Relaxed surfaces of Hg4Se3S (Pmn21)

Miller indices refer to the conventional cell with roughly a = 8.8 Å, b = 7.6 Å, c = 7.2 Å. A slab's termination, or an adsorbate's site, needn't be the most stable one. Unless it was free, the lattice is the bulk crystal's, which may come from another functional.

A (100) slab (16 Hg, 4 S and 12 Se atoms), relaxed in r2SCAN+rVV10 with the first 16 atoms held:
32
Lattice="7.0347 0 0 0 7.4475 0 0 0 29.2259" pbc="T T F"
Hg 3.624 1.284 11.366
S 6.182 1.252 11.366
Se 2.668 6.242 11.366
Hg 0.005 6.295 11.366
Se 2.656 2.48 13.526
Hg 7.022 2.451 13.462
Se 6.173 4.968 13.501
Hg 3.505 4.997 13.565
Hg 3.523 1.152 15.661
Se 6.186 1.206 15.661
Hg 0.107 6.163 15.661
S 2.665 6.195 15.661
Se 2.656 2.48 17.797
Hg 3.505 4.997 17.757
Se 6.173 4.968 17.821
Hg 7.022 2.451 17.86
Se 6.248 1.62 7.085
S 2.731 5.806 7.145
Hg 4.382 0.037 7.288
Hg 0.911 7.293 7.31
Se 2.71 2.273 9.077
Se 6.246 5.149 9.095
Hg 3.698 4.626 9.543
Hg 0.18 2.789 9.615
Se 2.615 6.281 19.909
S 6.155 1.252 19.953
Hg 3.574 1.363 20.052
Hg 6.947 6.227 20.061
Hg 0.245 2.884 21.531
Hg 3.736 4.579 21.552
Se 2.656 2.358 22.303
Se 6.168 5.086 22.293

A (120) slab (40 Hg, 10 S and 30 Se atoms), relaxed in r2SCAN+rVV10:
80
Lattice="7.0347 0 0 0 18.7267 0 0 0 30.6338" pbc="T T F"
S 6.143 15.895 7.132
Se 2.625 0.426 7.369
Hg 4.321 17.356 7.426
Hg 0.752 17.557 7.444
Se 6.121 4.947 7.711
Se 2.612 7.425 8.045
Se 6.193 12.141 8.521
Hg 3.734 5.145 8.665
Hg 0.198 7.003 8.865
Se 2.575 14.964 8.871
Hg 3.788 12.712 9.224
Se 6.142 0.877 9.376
Hg 7.032 14.428 9.42
Hg 0.015 3.345 9.554
Hg 3.616 1.238 9.993
S 2.534 3.508 10.109
Hg 3.597 8.432 10.237
S 6.117 8.371 10.618
Hg 6.907 10.844 10.68
Se 2.587 10.874 10.705
Hg 3.432 15.688 11.258
Se 6.108 15.84 11.408
Hg 6.948 18.454 11.577
Se 2.581 18.224 11.666
Se 6.085 4.361 11.995
Hg 3.455 4.586 12.408
Se 2.578 7.046 12.425
Hg 6.953 6.786 12.562
Se 6.116 11.793 13.042
Hg 3.433 11.854 13.021
Hg 0.062 14.244 13.304
S 2.619 14.292 13.266
Hg 3.575 0.513 13.91
S 6.125 0.497 13.87
Hg 6.913 2.945 14.05
Se 2.556 2.954 14.255
Hg 3.405 7.861 14.811
Se 6.085 7.897 14.786
Se 2.6 10.389 15.065
Hg 6.973 10.39 15.146
Hg 3.456 15.239 15.488
Se 6.117 15.241 15.569
Se 2.568 17.733 15.848
Hg 6.923 17.769 15.823
Se 6.074 3.949 16.379
Hg 3.395 3.958 16.584
Hg 0.058 6.39 16.724
S 2.608 6.406 16.764
Hg 3.579 11.386 17.33
S 6.137 11.338 17.368
Se 2.599 13.837 17.592
Hg 6.951 13.775 17.613
Hg 3.436 0.117 18.072
Hg 6.972 2.317 18.226
Se 6.095 18.583 18.209
Se 2.568 2.542 18.638
Se 6.098 7.406 18.968
Hg 3.43 7.176 19.056
Se 2.591 9.79 19.226
Hg 6.95 9.942 19.376
Se 6.104 14.756 19.928
Hg 3.39 14.785 19.953
S 2.6 17.259 20.016
Hg 0.08 17.198 20.396
S 6.051 3.395 20.525
Hg 0.099 5.665 20.641
Hg 3.532 3.558 21.08
Hg 3.515 11.202 21.214
Se 2.624 6.026 21.258
Hg 0.271 12.918 21.41
Se 6.092 10.666 21.763
Hg 3.716 18.626 21.769
Hg 0.216 1.758 21.969
Se 2.676 13.489 22.113
Se 6.13 18.205 22.589
Se 2.604 1.956 22.923
Hg 4.269 8.072 23.189
Hg 0.803 8.274 23.208
Se 6.143 6.477 23.265
S 2.626 9.735 23.502

A (113) slab (40 Hg, 10 S and 30 Se atoms), relaxed in r2SCAN+rVV10 with the first 30 atoms held:
80
Lattice="11.3697 0 0 3.2651 18.2891 0 0 0 24.8572" pbc="T T F"
Se 10.546 12.256 10.434
Se 11.38 2.689 10.597
Hg 1.689 4.748 10.659
Hg 5.756 13.537 10.826
Se 6.5 10.987 10.95
Se 7.334 1.43 11.135
Hg 8.965 3.534 11.294
Hg 13.024 12.116 11.399
S 2.453 9.69 11.5
Se 3.238 0.107 11.673
Hg 4.857 2.213 11.715
Se 9.764 8.375 12.038
Hg 8.915 10.887 12.04
S 13.815 17.088 12.228
Hg 0.755 0.806 12.321
Hg 4.822 9.582 12.455
Se 5.668 7.062 12.599
Se 9.767 15.784 12.761
Hg 11.446 17.843 12.823
Hg 12.248 8.343 12.99
Se 1.622 5.792 13.114
Se 5.721 14.524 13.3
Hg 7.352 16.629 13.458
Hg 8.145 6.922 13.563
S 8.944 4.495 13.664
Se 12.994 13.202 13.837
Hg 3.244 15.308 13.88
Se 4.886 3.18 14.203
Hg 4.037 5.693 14.205
S 8.936 11.893 14.392
S 8.834 1.662 7.065
Se 12.911 10.268 7.074
Se 4.785 0.274 7.451
S 9.006 8.978 7.731
Se 4.054 17.314 8.049
Hg 8.379 3.677 8.133
Se 4.854 7.989 8.073
Hg 2.57 12.121 8.273
Hg 10.891 1.194 8.43
Hg 10.673 10.64 8.453
Hg 4.339 2.373 8.569
Se 11.339 16.006 8.557
Hg 7.183 0.166 8.668
Se 12.357 6.416 8.745
Hg 6.881 9.446 8.854
Hg 2.469 8.567 9.114
S 7.248 14.757 9.213
Hg 6.415 17.131 9.23
Hg 10.117 7.435 9.472
Se 8.085 5.535 9.707
Hg 13.602 16.406 9.738
Hg 5.473 6.462 10.011
Se 3.233 13.763 9.985
S 4.149 4.148 10.121
Hg 9.525 15.028 10.15
Hg 10.578 13.972 14.612
Se 0.362 1.819 14.809
Hg 11.218 4.666 14.792
Hg 2.862 1.878 15.028
Hg 2.54 11.035 15.021
Se 5.086 10.555 15.065
Hg 6.61 12.836 15.166
Se 8.068 0.651 15.339
Hg 7.334 3.558 15.447
Se 11.935 9.398 15.529
Hg 8.905 9.779 15.462
S 7.335 17.914 15.76
Hg 13.715 18.005 15.87
Hg 5.596 8.189 16.131
Hg 9.783 17.108 16.19
Se 8.175 7.57 16.252
Hg 1.873 7.463 16.43
Hg 5.747 16.264 16.543
Se 3.275 15.762 16.612
S 4.021 6.383 16.713
Se 9.638 14.715 17.113
Se 11.926 5.106 17.259
Se 7.336 14.157 17.397
Hg 9.508 4.845 17.707
Se 7.143 4.253 17.877

A (102) slab (32 Hg, 8 S and 24 Se atoms), relaxed in r2SCAN+rVV10 with the first 24 atoms held:
64
Lattice="7.4475 0 0 0 18.5664 0 0 0 26.3697" pbc="T T F"
Hg 4.997 7.253 11.103
Hg 2.451 16.631 11.142
S 1.252 0.323 11.159
Se 6.242 9.605 11.162
Se 4.968 2.303 11.96
Hg 1.284 9.243 12.047
Se 2.48 11.609 11.969
Hg 6.295 18.564 11.953
Hg 2.451 1.945 12.731
Se 1.206 4.297 12.79
Hg 4.997 11.323 12.77
S 6.195 13.582 12.786
Se 4.968 6.301 13.596
Hg 1.152 13.256 13.58
Se 2.48 15.561 13.587
Hg 6.163 3.935 13.674
Hg 2.451 6.015 14.397
S 1.252 8.274 14.414
Hg 4.997 15.203 14.358
Se 6.242 17.555 14.417
Se 2.48 0.993 15.224
Hg 6.295 7.949 15.208
Se 4.968 10.253 15.215
Hg 1.284 17.193 15.302
Se 5.02 9.022 6.85
Se 2.462 18.338 6.856
Se 6.295 1.757 7.662
S 1.225 10.971 7.735
Hg 5.787 7.068 8.083
Hg 1.661 16.38 8.065
Hg 2.798 9.155 8.228
Hg 4.688 18.424 8.241
Se 2.527 3.693 8.354
Se 4.943 12.96 8.361
Hg 6.356 10.735 8.701
Hg 1.198 1.43 8.795
Hg 4.867 3.146 9.396
Hg 2.598 12.352 9.351
S 6.284 5.445 9.707
Se 1.132 14.689 9.765
Hg 1.472 4.975 10.275
Se 2.47 7.569 10.316
Se 4.984 16.855 10.342
Hg 5.835 14.206 10.38
S 6.293 2.76 15.934
Hg 2.505 9.876 16.03
Se 1.212 12.269 16.031
Hg 4.866 0.511 16.168
Se 4.962 13.906 16.743
Se 2.705 4.766 16.777
Hg 5.744 4.829 16.986
Hg 2.474 14.431 17.12
Hg 1.244 2.536 17.165
Hg 6.503 11.378 17.214
Hg 1.515 6.747 17.774
Se 6.221 7.105 17.795
Hg 6.055 15.976 17.752
S 1.154 16.344 17.755
Se 1.827 9.179 18.559
Se 5.283 18.279 18.657
Hg 2.839 0.123 18.986
Hg 4.156 9.775 19.07
Se 0.825 1.444 19.422
S 6.18 10.791 19.527

A (112) slab (32 Hg, 8 S and 24 Se atoms), relaxed in r2SCAN+rVV10 with the first 24 atoms held:
64
Lattice="11.3697 0 0 -1.6132 13.2724 0 0 0 25.5757" pbc="T T F"
Hg 1.689 4.36 10.783
S 2.453 9.372 10.807
Se 0.011 2.318 11.058
Hg 8.915 10.642 11.145
Hg 8.965 3.265 11.608
Se 9.764 8.163 11.552
Se 7.334 1.163 11.794
Hg 4.822 9.421 11.767
Hg 4.857 2.031 12.239
Se 5.668 6.959 12.32
Hg 0.878 8.287 12.497
Se 1.625 13.218 12.54
Se 1.622 5.79 13.035
Hg 0.755 0.741 13.066
Hg 8.145 6.978 13.294
S 8.936 12.018 13.301
S 8.944 4.6 13.79
Hg 6.568 12.86 13.766
Se 4.889 10.819 14.04
Hg 4.037 5.87 14.128
Se 4.886 3.391 14.535
Hg 2.474 11.766 14.59
Hg -0.057 4.649 14.75
Se 0.843 9.664 14.777
Se 1.693 2.464 6.994
S 8.974 8.188 7.279
S 8.951 0.819 7.642
Hg 3.523 1.087 7.822
Se 4.849 6.833 7.917
Hg 9.923 10.137 8.145
Se 3.481 12.469 8.258
Hg 0.008 1.24 8.448
Hg 8.451 2.968 8.424
Hg 6.713 8.482 8.382
Se 0.949 5.696 8.577
Hg 2.658 7.558 9.119
Hg 10.134 6.809 9.255
Se -0.721 12.035 9.505
Hg 5.752 13.184 9.47
Se 8.039 5 9.723
Se 6.513 10.559 10.024
S 3.989 3.287 10.237
Hg 5.238 5.412 10.168
Hg 2.019 11.926 10.32
Se 1.024 2.24 15.241
Hg 9.698 10.431 15.223
Se 7.753 8.652 15.356
Hg 7.154 4.105 15.594
Se 8.037 1.227 15.928
Hg 10.573 0.809 16.331
S 4.09 7.178 16.313
Hg 1.668 7.521 16.274
Hg 5.078 9.461 16.408
Hg 9.177 7.056 16.648
Hg 3.527 2.334 16.74
S 2.663 13.177 16.765
Se -0.057 5.873 17.192
Hg 0.497 12.464 17.312
Hg 5.796 12.609 17.416
Se 9.525 11.824 17.605
Se 7.624 5.017 17.939
Hg 5.157 4.888 18.2
Se 2.857 4.069 18.446
Se 5.454 10.564 18.658

A (212) slab (32 Hg, 8 S and 24 Se atoms), relaxed in r2SCAN+rVV10 with the first 28 atoms held:
64
Lattice="11.1037 0 0 -4.4568 15.8582 0 0 0 24.4238" pbc="T T F"
Se 4.445 3.973 10.737
S 6.092 7.945 10.734
Se 7.75 11.897 10.723
Se -1.69 15.831 10.752
Hg 1.63 12.141 11.306
Hg 7.713 0.301 11.42
Hg 9.49 4.234 11.368
Hg -0.003 8.079 11.391
Se 9.997 1.636 11.591
S 0.54 5.593 11.593
Se 2.198 9.56 11.576
Se 3.861 13.566 11.58
Hg 3.938 1.843 12.242
Hg 5.549 5.914 12.182
Hg 7.182 9.749 12.18
Hg -2.296 13.746 12.301
S 6.092 0.95 13.29
Se 7.75 4.902 13.279
Se -1.69 8.836 13.308
Se -0.011 12.836 13.293
Hg -0.003 1.084 13.947
Hg 1.63 5.146 13.862
Hg 5.033 13.097 13.924
Hg 3.256 9.164 13.976
Se 2.198 2.565 14.133
Se 3.861 6.571 14.136
Se 5.541 10.499 14.147
S -3.917 14.456 14.149
Se 3.188 6.82 7.907
S 6.489 14.799 7.946
Se 1.411 3.001 8.136
Se 4.716 10.951 8.088
Hg -0.828 3.932 8.26
Hg 2.467 11.834 8.269
Se 7.106 0.502 8.75
Se -0.71 8.468 8.767
Se 8.113 4.837 9.014
S 0.396 12.7 9
Hg 0.278 0.867 9.292
Hg 3.665 8.807 9.359
Hg 5.4 13.303 9.431
Hg 6.313 2.807 9.496
Hg -1.396 10.821 9.527
Hg 0.448 15.419 9.538
Hg 2.042 5.35 9.551
Hg 8.155 7.68 9.565
Hg 7.24 2.715 14.793
Hg 1.166 14.761 14.801
Hg 8.922 6.722 14.905
Hg -0.527 10.681 14.863
S 1.621 9.638 15.901
Se 3.513 14.026 15.943
Se 9.375 1.527 15.957
Hg 3.864 1.909 16.044
Hg 5.541 5.849 16.005
Se 0.189 6.034 15.958
Hg -2.32 13.786 15.96
Hg -0.766 3.779 16.083
Hg 7.213 9.743 16.053
Hg 2.535 11.789 16.05
S 7.311 7.395 16.789
Se 5.739 3.448 16.902
Se -2.102 11.388 16.903
Se -0.45 15.321 16.863

A (011) slab (16 Hg, 4 S and 12 Se atoms), relaxed in r2SCAN+rVV10 with the first 14 atoms held:
32
Lattice="8.591 0 0 0 10.2446 0 0 0 24.351" pbc="T T F"
Se 2.136 6.042 10.642
Se 6.456 6.042 10.642
Hg 4.296 1.581 11.209
Hg 0 1.555 11.374
Se 2.16 0.021 11.491
Se 6.431 0.021 11.491
Hg 0 5.672 12.184
Hg 4.296 5.837 12.167
S 0 3.335 13.211
Se 4.296 3.371 13.182
Hg 2.199 9.019 13.837
Hg 6.392 9.019 13.837
S 4.296 7.57 14.049
Se 0 7.539 14.083
Se 4.296 8.221 7.754
S 0 8.564 8.136
Hg 0 0.634 8.269
S 4.296 2.328 8.691
Se 0 2.99 8.953
Hg 2.37 8.685 9.271
Hg 6.221 8.685 9.271
Hg 2.617 3.917 9.416
Hg 5.974 3.917 9.416
Hg 2.071 2.975 14.71
Hg 6.52 2.975 14.71
Se 1.852 0.531 15.847
Se 6.739 0.531 15.847
Hg 4.296 5.822 15.845
Hg 4.296 0.575 15.993
Hg 0 5.735 15.984
Se 2.194 4.662 16.792
Se 6.397 4.662 16.792

A (112) slab (32 Hg, 8 S and 24 Se atoms), relaxed in r2SCAN+rVV10 with the first 25 atoms held:
64
Lattice="11.3697 0 0 -1.6132 13.2724 0 0 0 27.2455" pbc="T T F"
Hg 0.878 8.287 11.405
Se 1.625 13.218 11.448
Se 1.622 5.79 11.943
Hg 0.755 0.741 11.973
Hg 8.145 6.978 12.202
S 8.936 12.018 12.209
S 8.944 4.6 12.697
Hg 6.568 12.86 12.674
Se 4.889 10.819 12.948
Hg 4.037 5.87 13.035
Se 4.886 3.391 13.443
Hg 2.474 11.766 13.498
Hg -0.057 4.649 13.658
Se 0.843 9.664 13.685
Hg 9.735 10.531 14.129
Se 0.79 2.187 14.21
Hg 7.369 3.515 14.388
Se 8.116 8.446 14.431
Se 8.113 1.019 14.926
Hg 5.633 9.241 14.956
Hg 3.267 2.206 15.185
S 4.058 7.246 15.192
Hg 1.689 8.088 15.656
S 2.453 13.101 15.68
Se 0.011 6.047 15.931
Se 3.355 12.818 7.392
Se 8.013 4.258 8.128
Hg 4.495 1.794 8.234
Se 6.609 10.313 8.781
Hg 5.565 12.608 9.037
S 4.167 3.783 9.441
Hg 6.562 5.621 9.515
Hg 2.243 11.587 9.474
S 2.438 9.167 9.586
Se -0.051 2.084 9.82
Hg 1.802 3.736 10.22
Hg 9.23 3.651 10.302
Se 9.807 7.933 10.348
Hg 4.739 9.584 10.537
Hg 8.592 10.177 10.504
Se 7.492 1.236 10.715
Hg 5.05 1.909 11.309
Se 5.631 7.102 11.3
Hg 10.584 0.935 15.895
Se 9.59 11.777 16.51
Se 7.422 5.148 16.579
Hg 4.808 5.276 16.627
Hg 9.398 7.639 16.602
Hg 4.899 12.996 16.594
Se 5.344 10.518 17.284
Hg 0.694 11.727 17.294
Se 3.015 3.664 17.474
Se 2.152 9.635 17.792
Hg 7.335 3.075 17.944
S 10.275 2.582 17.972
Hg 7.632 9.959 18.03
Hg 0.062 4.818 18.34
Hg 4.136 1.661 18.716
S 9.329 8.542 18.847
Hg 0.584 1.281 18.968
Se 6.608 1.012 19.069
Hg 0.94 8.007 19.214
Se 0.834 13.176 19.714
Se 0.436 5.987 20.511

A (112) slab (48 Hg, 12 S and 36 Se atoms), relaxed in r2SCAN+rVV10 with the first 25 atoms held:
96
Lattice="11.3697 0 0 -1.6132 13.2724 0 0 0 33.2108" pbc="T T F"
Hg 7.369 3.515 14.388
Se 8.116 8.446 14.431
Se 8.113 1.019 14.926
Hg 5.633 9.241 14.956
Hg 3.267 2.206 15.185
S 4.058 7.246 15.192
Hg 1.689 8.088 15.656
S 2.453 13.101 15.68
Se 0.011 6.047 15.931
Hg 10.529 1.098 16.018
Se 9.764 11.891 16.425
Hg 8.965 6.994 16.481
Hg 4.822 13.15 16.64
Se 7.334 4.892 16.667
Hg 4.857 5.759 17.112
Se 5.668 10.687 17.193
Se 3.238 3.675 17.413
Hg 0.878 12.015 17.37
Hg 0.755 4.47 17.939
Se 1.622 9.519 17.908
S 10.55 2.474 18.174
Hg 8.145 10.707 18.167
Hg 8.181 3.316 18.639
S 8.944 8.329 18.663
Se 6.502 1.275 18.913
Se 3.649 13.08 7.512
Hg 5.818 2.175 8.155
Se 7.576 4.093 8.249
Se 6.686 10.356 8.735
Hg 5.741 12.612 9.32
S 4.107 3.728 9.489
S 2.381 9.462 9.47
Hg 2.379 11.961 9.494
Se 11.072 1.933 9.678
Hg 1.803 3.258 9.795
Hg 6.284 5.542 9.811
Se 9.832 7.972 10.162
Hg 4.734 9.274 10.183
Hg 8.967 3.336 10.458
Hg 8.602 10.21 10.517
Se 7.288 1.173 11.087
Hg 0.877 8.399 11.222
Hg 4.73 2.045 11.411
Se 3.06 0.002 11.547
Se 1.544 5.736 11.615
Se 5.73 7.203 11.55
Hg 0.396 0.915 12.004
Hg 8.568 7.081 12.227
S 8.9 11.929 12.295
S 8.96 4.579 12.66
Se 4.793 10.62 12.82
Hg 6.491 12.566 12.92
Hg 3.717 5.965 12.975
Hg 2.528 11.78 13.493
Se 4.851 3.566 13.56
Hg 0.061 4.842 13.557
Se 0.907 9.61 13.617
Se 0.758 2.261 14.206
Hg 9.872 10.45 14.199
Hg 4.024 9.593 18.996
Se 4.831 7.088 19.442
Se 2.468 0.2 19.606
Hg 4.125 2.36 19.555
Hg -0.174 8.702 19.727
Se 0.923 6.143 19.989
Hg -0.022 0.989 20.141
Hg 7.292 7.362 20.355
Se 8.196 12.087 20.456
Se 8.11 4.828 20.85
Hg 5.771 13.074 20.952
S 4.114 11.013 21.103
Hg 3.253 5.824 21.283
Hg 10.74 4.691 21.391
Hg 1.692 11.898 21.558
S 4.078 3.505 21.796
Se 0.27 9.702 22.066
Se -0.28 2.352 22.446
Hg 6.648 3.499 22.581
Se 7.326 8.917 22.578
Hg 4.645 9.047 22.565
Hg 9.586 11.198 22.589
Se 6.95 0.994 23.273
Hg 2.149 2.105 23.296
Se 2.987 7.357 23.512
Se 3.742 0.132 23.744
S 10.215 6.402 23.747
Hg 7.263 6.834 23.916
Hg 9.227 0.354 23.972
Hg 0.484 5.028 24.737
Hg 4.126 5.334 24.729
Hg -0.263 8.338 24.846
S 9.349 12.275 24.767
Se 6.614 4.753 25.063
Hg 0.929 11.75 25.135
Se 2.297 3.671 25.642
Se 0.399 9.872 26.626

A (212) slab (32 Hg, 8 S and 24 Se atoms), relaxed in r2SCAN+rVV10 with the first 28 atoms held:
64
Lattice="11.1037 0 0 -4.4568 15.8582 0 0 0 24.4853" pbc="T T F"
S 6.092 0.95 10.735
Se 7.75 4.902 10.724
Se -0.011 12.836 10.739
Se -1.69 8.836 10.754
Hg 1.63 5.146 11.308
Hg -0.003 1.084 11.393
Hg 3.256 9.164 11.422
Hg 5.033 13.097 11.37
Se 2.198 2.565 11.578
Se 3.861 6.571 11.582
Se 5.541 10.499 11.593
S -3.917 14.456 11.595
Hg 7.182 2.754 12.182
Hg -0.519 10.706 12.244
Hg 1.092 14.777 12.184
Hg 8.808 6.751 12.303
Se 9.413 1.841 13.31
Se -0.011 5.841 13.295
S 1.635 9.813 13.292
Se 3.293 13.765 13.28
Hg 5.033 6.102 13.926
Hg 6.644 9.947 13.949
Hg -2.827 14.009 13.864
Hg 3.256 2.169 13.978
Se 5.541 3.504 14.149
Se -2.259 11.428 14.134
Se -0.595 15.434 14.138
S 7.187 7.461 14.151
Se 4.888 3.768 7.858
Se -3.073 11.798 7.87
S 6.257 7.797 8.201
Se -1.391 15.675 8.162
Hg 0.837 0.774 8.279
Hg 4.121 8.697 8.333
Se 4.298 13.394 8.747
S 0.888 5.391 8.806
Se 9.752 1.651 9.002
Se 1.928 9.582 8.994
Hg 7.07 9.981 9.284
Hg 3.778 2.131 9.39
Hg 5.182 5.671 9.43
Hg -1.207 4.309 9.514
Hg 0 7.487 9.548
Hg 2.125 12.264 9.49
Hg -2.634 13.6 9.535
Hg 3.258 15.515 9.572
Hg 1.154 7.734 14.805
Hg 2.793 11.603 14.792
Hg -0.509 3.738 14.867
Hg 4.456 15.553 14.903
S 1.756 2.972 15.903
Se 3.269 6.461 15.929
Hg 7.206 2.748 16.036
Hg 8.795 6.789 15.976
Hg -0.6 10.779 16.033
Se 5.156 10.959 15.953
Se 6.635 14.398 15.973
Hg 1.094 14.71 16.018
Hg 0.892 0.806 16.072
Hg 4.21 8.71 16.116
S 7.319 0.406 16.79
Se 8.995 4.384 16.906
Se -0.446 8.339 16.867
Se 1.279 12.301 16.903

A (113) slab (40 Hg, 10 S and 30 Se atoms), relaxed in r2SCAN+rVV10 with the first 32 atoms held:
80
Lattice="11.3697 0 0 3.2651 18.2891 0 0 0 24.7955" pbc="T T F"
Se 3.273 13.569 10.447
Hg 13.794 16.081 10.449
S 4.058 3.993 10.636
Hg 5.633 6 10.729
Hg 9.7 14.776 10.864
Se 10.546 12.256 11.007
Se 11.38 2.689 11.17
Hg 1.689 4.748 11.232
Hg 5.756 13.537 11.399
Se 6.5 10.987 11.523
Se 7.334 1.43 11.708
Hg 8.965 3.534 11.867
Hg 13.024 12.116 11.972
S 2.453 9.69 12.073
Se 3.238 0.107 12.246
Hg 4.857 2.213 12.288
Se 9.764 8.375 12.611
Hg 8.915 10.887 12.613
S 13.815 17.088 12.801
Hg 0.755 0.806 12.894
Hg 4.822 9.582 13.028
Se 5.668 7.062 13.172
Se 9.767 15.784 13.334
Hg 11.446 17.843 13.397
Hg 12.248 8.343 13.563
Se 1.622 5.792 13.687
Se 5.721 14.524 13.873
Hg 7.352 16.629 14.031
Hg 8.145 6.922 14.137
S 8.944 4.495 14.237
Se 12.994 13.202 14.41
Hg 3.244 15.308 14.453
Se 1.598 2.855 7.038
Se 5.73 11.599 7.115
S 8.941 1.492 7.634
Se 13.038 10.271 7.681
Se 5 0.377 8.098
Hg 1.087 4.975 8.121
S 8.936 9.278 8.19
Hg 3.454 11.968 8.393
Hg 6.729 13.422 8.372
Hg 3.709 2.522 8.583
Hg 8.478 3.517 8.645
Hg 11.261 1.33 8.75
Se 4.045 17.185 8.654
Se 4.969 7.698 8.805
Hg 10.846 10.764 8.901
Hg 6.589 9.739 9.071
Se 11.428 15.915 9.248
Hg 7.353 0.087 9.333
Hg 2.801 8.802 9.647
Hg 6.388 17.656 9.606
Se 12.173 6.823 9.721
Hg 9.61 7.832 10.031
S 7.313 15.04 9.972
Se 8.191 5.454 10.141
Se 5.232 3.369 14.697
Hg 3.932 5.765 14.869
S 9.015 11.908 14.999
Hg 6.559 12.258 14.997
Hg 8.031 2.513 15.245
Se 1.024 2.024 15.279
Hg 10.841 14.477 15.412
Hg 11.284 4.446 15.535
Se 4.55 10.706 15.513
Hg 12.791 11.035 15.563
Hg 4.098 1.43 15.689
Se 7.996 0.198 15.998
Hg 9.267 9.695 16.013
Se 11.919 8.856 16.221
Hg 11.258 -0.001 16.257
Hg 5.634 8.606 16.45
S 6.679 17.56 16.413
Se 8.005 7.634 16.745
Se 14.191 15.956 16.925
Hg 8.611 16.39 17.166
S 4.397 6.453 17.257
Hg 2.06 6.259 17.574
Se 11.063 5.704 17.746
Se 10.299 14.794 17.845
